Relaxed crystal structures

Sc3AsS3 (Pm-3m), relaxed in r2SCAN+rVV10:
{"group": "Pm-3m", "cell": {"a": 5.237}, "sites": [["Sc", "3c", 0, 0.5, 0.5], ["As", "1b", 0.5, 0.5, 0.5], ["S", "3d", 0.5, 0, 0]]}

Y3AsS3 (Pm-3m), relaxed in r2SCAN+rVV10:
{"group": "Pm-3m", "cell": {"a": 5.576}, "sites": [["Y", "3c", 0, 0.5, 0.5], ["As", "1b", 0.5, 0.5, 0.5], ["S", "3d", 0.5, 0, 0]]}

Lu3AsS3 (Pm-3m), relaxed in r2SCAN+rVV10:
{"group": "Pm-3m", "cell": {"a": 5.431}, "sites": [["Lu", "3c", 0, 0.5, 0.5], ["As", "1b", 0.5, 0.5, 0.5], ["S", "3d", 0.5, 0, 0]]}

Y4As2S3 (P-3m1), relaxed in r2SCAN+rVV10:
{"group": "P-3m1", "cell": {"a": 4.072, "c": 15.754}, "sites": [["S", "1a", 0, 0, 0], ["Y", "2d", "1/3", "2/3", 0.11], ["As", "2d", "2/3", "1/3", 0.205], ["Y", "2c", 0, 0, 0.3275], ["S", "2d", "1/3", "2/3", 0.4022]]}

Sc4As2S3 (P-3m1), relaxed in r2SCAN+rVV10:
{"group": "P-3m1", "cell": {"a": 3.797, "c": 15.201}, "sites": [["S", "1a", 0, 0, 0], ["Sc", "2d", "1/3", "2/3", 0.1074], ["As", "2d", "2/3", "1/3", 0.2028], ["Sc", "2c", 0, 0, 0.3226], ["S", "2d", "1/3", "2/3", 0.3993]]}

LaAsS (Pnma), relaxed in r2SCANh:
{"group": "Pnma", "cell": {"a": 5.746, "b": 5.728, "c": 17.653}, "sites": [["La", "4c", 0.9889, 0.25, 0.1497], ["La", "4c", 0.4896, 0.75, 0.1437], ["As", "8d", 0.2122, 0.0334, 0.0021], ["S", "4c", 0.9922, 0.25, 0.3169], ["S", "4c", 0.4907, 0.75, 0.3122]]}

Th2As2S (Pnma), relaxed in r2SCAN+rVV10:
{"group": "Pnma", "cell": {"a": 11.163, "b": 4.157, "c": 11.083}, "sites": [["Th", "4c", 0.993, 0.25, 0.3156], ["Th", "4c", 0.3126, 0.25, 0.5123], ["As", "4c", 0.0548, 0.25, 0.8688], ["As", "4c", 0.8727, 0.25, 0.5563], ["S", "4c", 0.2246, 0.25, 0.1963]]}

YAsS (Cmce), relaxed in r2SCAN+rVV10:
{"group": "Cmce", "cell": {"a": 5.402, "b": 5.401, "c": 16.944}, "sites": [["Y", "8f", 0, 0.2403, 0.1456], ["As", "8d", 0.2723, 0, 0], ["S", "8f", 0, 0.2423, 0.313]]}

NdAsS (Pnma), relaxed in r2SCAN+rVV10:
{"group": "Pnma", "cell": {"a": 5.565, "b": 5.587, "c": 17.424}, "sites": [["Nd", "4c", 0.9888, 0.25, 0.1473], ["Nd", "4c", 0.4887, 0.75, 0.1438], ["As", "8d", 0.2298, 0.0279, 0.0012], ["S", "4c", 0.9914, 0.25, 0.3145], ["S", "4c", 0.4901, 0.75, 0.3123]]}

PrAsS (Pnma), relaxed in r2SCAN+rVV10:
{"group": "Pnma", "cell": {"a": 5.615, "b": 5.63, "c": 17.555}, "sites": [["Pr", "4c", 0.9881, 0.25, 0.1476], ["Pr", "4c", 0.4881, 0.75, 0.1436], ["As", "8d", 0.2262, 0.0294, 0.0014], ["S", "4c", 0.9908, 0.25, 0.3148], ["S", "4c", 0.4895, 0.75, 0.3122]]}

LaAsS (P21/m), relaxed in r2SCAN+rVV10:
{"group": "P2_1/m", "cell": {"a": 5.706, "b": 5.719, "c": 8.805, "beta": 90.71}, "sites": [["La", "2e", 0.9933, 0.25, 0.2987], ["La", "2e", 0.4942, 0.75, 0.2879], ["As", "4f", 0.2165, 0.0327, 0.004], ["S", "2e", 0.0029, 0.25, 0.6311], ["S", "2e", 0.5023, 0.75, 0.6274]]}

LaAsS (P4mm), relaxed in r2SCAN+rVV10:
{"group": "P4mm", "cell": {"a": 5.698, "c": 8.81}, "sites": [["As", "4d", 0.2233, 0.2233, 0], ["La", "1a", 0, 0, 0.2991], ["La", "1b", 0.5, 0.5, 0.2835], ["La", "2c", 0.5, 0, 0.7057], ["S", "1a", 0, 0, 0.6308], ["S", "1b", 0.5, 0.5, 0.6256], ["S", "2c", 0.5, 0, 0.3696]]}
